Relaxed structures from a DFT study of gaseous GaOI; name: iodooxogallium

They can include metastable forms and fragments. An ion may have rearranged or come apart. Learned potentials proposed many of the starting structures.

The neutral form of GaOI (1 Ga, 1 I and 1 O atoms, singlet), relaxed in ωB97X-D3(BJ):
3
pbc="F F F"
Ga -0.205 0.066 0.127
O -1.55 0.508 0.961
I 1.755 -0.574 -1.087

The cation of GaOI (1 Ga, 1 I and 1 O atoms, charge +1, doublet), relaxed in ωB97X-D3(BJ):
3
pbc="F F F"
Ga -0.157 0.052 0.094
O -1.594 0.523 0.996
I 1.751 -0.575 -1.09

The anion of GaOI (1 Ga, 1 I and 1 O atoms, charge -1, doublet), relaxed in ωB97X-D3(BJ):
3
pbc="F F F"
Ga -0.492 0.344 -0.412
O -1.464 0.409 0.993
I 1.955 -0.753 -0.58
